Relaxed structures: P-6m2 NbN(10-11) on Fm-3m MnSe(100)

5 cells of NbN(10-11) on 2 of MnSe(100), with [10-1-2] along [011]; the film is strained by +3.5% and −0.6% in the plane and −0.7% along its normal. The learned potential PET-MAD placed the film on the substrate, for up to three pairs of terminations. DFT then relaxed up to 6 Å on each side of the interface, with the rest of the substrate held and the rest of the film rigid, and the same atoms of each slab alone.

The interface (36 Mn, 35 N, 35 Nb and 36 Se atoms), relaxed in r2SCAN+rVV10:
142
Lattice="-7.6391 0 0 -3.8196 -7.63 0 0 0 50.4" pbc="T T F"
Se -9.55 -5.749 7.276
Se -5.731 -5.749 7.276
Se -5.731 -1.935 7.276
Se -1.912 -1.935 7.276
Mn -7.641 -3.84 7.499
Mn -3.822 -3.84 7.499
Mn -7.642 -0.024 7.5
Mn -3.822 -0.024 7.5
Mn -9.548 -5.748 10.027
Mn -5.729 -5.748 10.027
Mn -5.729 -1.934 10.028
Mn -1.909 -1.934 10.028
Se -7.639 -3.844 10.136
Se -3.82 -3.844 10.136
Se -7.639 -0.03 10.137
Se -3.82 -0.03 10.137
Se -9.549 -5.75 12.843
Se -5.729 -5.75 12.843
Mn -7.639 -3.842 12.843
Mn -3.82 -3.842 12.843
Se -5.729 -1.935 12.843
Se -1.91 -1.935 12.843
Mn -7.639 -0.028 12.843
Mn -3.82 -0.028 12.843
Mn -9.549 -5.745 15.542
Mn -5.729 -5.745 15.542
Se -7.639 -3.838 15.542
Se -3.82 -3.838 15.542
Mn -5.729 -1.93 15.542
Mn -1.91 -1.93 15.542
Se -7.639 -0.023 15.542
Se -3.82 -0.023 15.542
Se -9.549 -5.741 18.242
Se -5.729 -5.741 18.242
Mn -7.639 -3.833 18.242
Mn -3.82 -3.833 18.242
Se -5.729 -1.926 18.242
Se -1.91 -1.926 18.242
Mn -7.639 -0.018 18.242
Mn -3.82 -0.018 18.242
Mn -9.549 -5.736 20.941
Mn -5.729 -5.736 20.941
Se -7.639 -3.829 20.941
Se -3.82 -3.829 20.941
Mn -5.729 -1.921 20.941
Mn -1.91 -1.921 20.941
Se -7.639 -0.014 20.941
Se -3.82 -0.014 20.941
Se -9.549 -5.732 23.64
Se -5.729 -5.732 23.64
Mn -7.639 -3.824 23.64
Mn -3.82 -3.824 23.64
Se -5.729 -1.917 23.64
Se -1.91 -1.917 23.64
Mn -7.639 -0.009 23.64
Mn -3.82 -0.009 23.64
Mn -5.779 -1.875 26.184
Mn -9.555 -5.697 26.342
Mn -5.74 -5.708 26.329
Se -7.653 -3.841 26.346
Se -7.642 -7.614 26.442
Se -3.839 -7.592 26.357
Se -3.823 -3.819 26.44
Mn -1.881 -1.9 26.394
Se -5.813 -1.935 28.74
Se -5.65 -6.098 29.216
Se -9.458 -5.383 29.22
Mn -4.095 -3.85 29.228
Se -1.884 -1.928 29.226
Mn -4.098 0 29.171
Mn -7.441 -3.668 29.569
Mn -7.451 -0.194 29.565
Nb -2.107 -3.501 31.379
Nb -5.687 -1.938 31.438
Nb -2.113 -0.369 31.383
Nb -9.574 -6.567 31.521
Nb -5.754 -4.94 31.529
N -7.454 -3.478 31.713
N -7.459 -0.399 31.714
N -7.471 -6.516 31.906
N -3.65 -4.99 31.902
N -3.64 -1.94 31.893
Nb -4.133 -6.539 33.333
Nb -7.954 -4.968 33.333
Nb -7.962 -1.938 33.259
Nb -4.124 -3.462 33.374
Nb -4.125 -0.415 33.376
N -1.934 -0.425 33.647
N -9.593 -6.527 33.699
N -5.772 -4.982 33.702
N -1.932 -3.46 33.651
N -5.782 -1.94 33.656
Nb -6.272 -6.516 35.248
Nb -10.09 -4.994 35.247
Nb -6.283 -3.458 35.244
Nb -2.44 -1.941 35.239
Nb -6.285 -0.421 35.243
N -7.901 -1.942 35.541
N -4.086 -6.525 35.562
N -7.904 -4.99 35.563
N -4.083 -3.464 35.574
N -4.083 -0.42 35.574
Nb -8.421 -6.52 37.134
Nb -4.601 -4.994 37.134
Nb -8.421 -3.468 37.134
Nb -4.601 -1.942 37.134
Nb -0.781 -0.416 37.134
N -6.224 -6.52 37.459
N -10.043 -4.994 37.459
N -6.224 -3.468 37.459
N -2.404 -1.942 37.459
N -6.224 -0.416 37.459
Nb -10.564 -6.522 39.027
Nb -6.744 -4.996 39.027
Nb -2.925 -3.47 39.027
Nb -6.744 -1.944 39.027
Nb -2.925 -0.418 39.027
N -8.363 -6.521 39.346
N -4.543 -4.995 39.346
N -8.363 -3.469 39.346
N -4.543 -1.943 39.346
N -0.724 -0.417 39.346
Nb -5.053 -6.522 40.944
Nb -8.872 -4.996 40.944
Nb -5.053 -3.47 40.944
Nb -1.233 -1.944 40.944
Nb -5.053 -0.418 40.944
N -10.509 -6.523 41.248
N -6.689 -4.997 41.248
N -2.87 -3.471 41.248
N -6.689 -1.945 41.248
N -2.87 -0.419 41.248
Nb -7.274 -6.525 42.807
Nb -3.454 -4.999 42.807
Nb -7.274 -3.473 42.807
Nb -3.454 -1.947 42.807
Nb -7.274 -0.421 42.807
N -4.887 -6.522 43.061
N -8.706 -4.996 43.061
N -4.887 -3.47 43.061
N -1.067 -1.944 43.061
N -4.887 -0.418 43.061

The strained slab of P-6m2 NbN(10-11) alone (35 N and 35 Nb atoms), relaxed in r2SCAN+rVV10:
70
Lattice="-7.6391 0 0 -3.8196 -7.63 0 0 0 25.6" pbc="T T F"
Nb -9.591 -6.505 7.008
Nb -5.771 -4.98 7.008
Nb -1.952 -3.454 7.008
Nb -5.771 -1.927 7.008
Nb -1.952 -0.401 7.008
N -7.477 -6.519 7.339
N -3.658 -4.993 7.339
N -7.477 -3.467 7.339
N -3.658 -1.941 7.339
N -7.477 -0.415 7.339
Nb -4.127 -6.513 8.849
Nb -7.946 -4.987 8.849
Nb -4.127 -3.461 8.849
Nb -7.946 -1.935 8.849
Nb -4.127 -0.409 8.849
N -9.588 -6.513 9.162
N -5.768 -4.987 9.162
N -1.949 -3.461 9.162
N -5.768 -1.935 9.162
N -1.949 -0.409 9.162
Nb -6.269 -6.518 10.755
Nb -10.088 -4.992 10.755
Nb -6.269 -3.466 10.755
Nb -2.449 -1.94 10.755
Nb -6.269 -0.414 10.755
N -4.081 -6.52 11.073
N -7.9 -4.994 11.073
N -4.081 -3.468 11.073
N -7.9 -1.942 11.073
N -4.081 -0.416 11.073
Nb -8.42 -6.52 12.642
Nb -4.601 -4.994 12.642
Nb -8.42 -3.468 12.642
Nb -4.601 -1.942 12.642
Nb -0.781 -0.416 12.642
N -6.224 -6.52 12.967
N -10.043 -4.994 12.967
N -6.224 -3.468 12.967
N -2.404 -1.942 12.967
N -6.223 -0.416 12.967
Nb -10.563 -6.522 14.536
Nb -6.744 -4.996 14.536
Nb -2.924 -3.47 14.536
Nb -6.744 -1.944 14.536
Nb -2.924 -0.418 14.536
N -8.362 -6.521 14.855
N -4.543 -4.995 14.855
N -8.362 -3.469 14.855
N -4.543 -1.943 14.855
N -0.723 -0.417 14.855
Nb -5.052 -6.522 16.452
Nb -8.872 -4.996 16.452
Nb -5.052 -3.47 16.452
Nb -1.233 -1.944 16.452
Nb -5.052 -0.418 16.452
N -10.508 -6.524 16.757
N -6.689 -4.998 16.757
N -2.869 -3.472 16.757
N -6.689 -1.946 16.757
N -2.869 -0.42 16.757
Nb -7.273 -6.525 18.316
Nb -3.454 -4.999 18.316
Nb -7.273 -3.473 18.316
Nb -3.454 -1.947 18.316
Nb -7.273 -0.421 18.316
N -4.886 -6.522 18.57
N -8.706 -4.996 18.57
N -4.886 -3.47 18.57
N -1.067 -1.944 18.57
N -4.886 -0.418 18.57
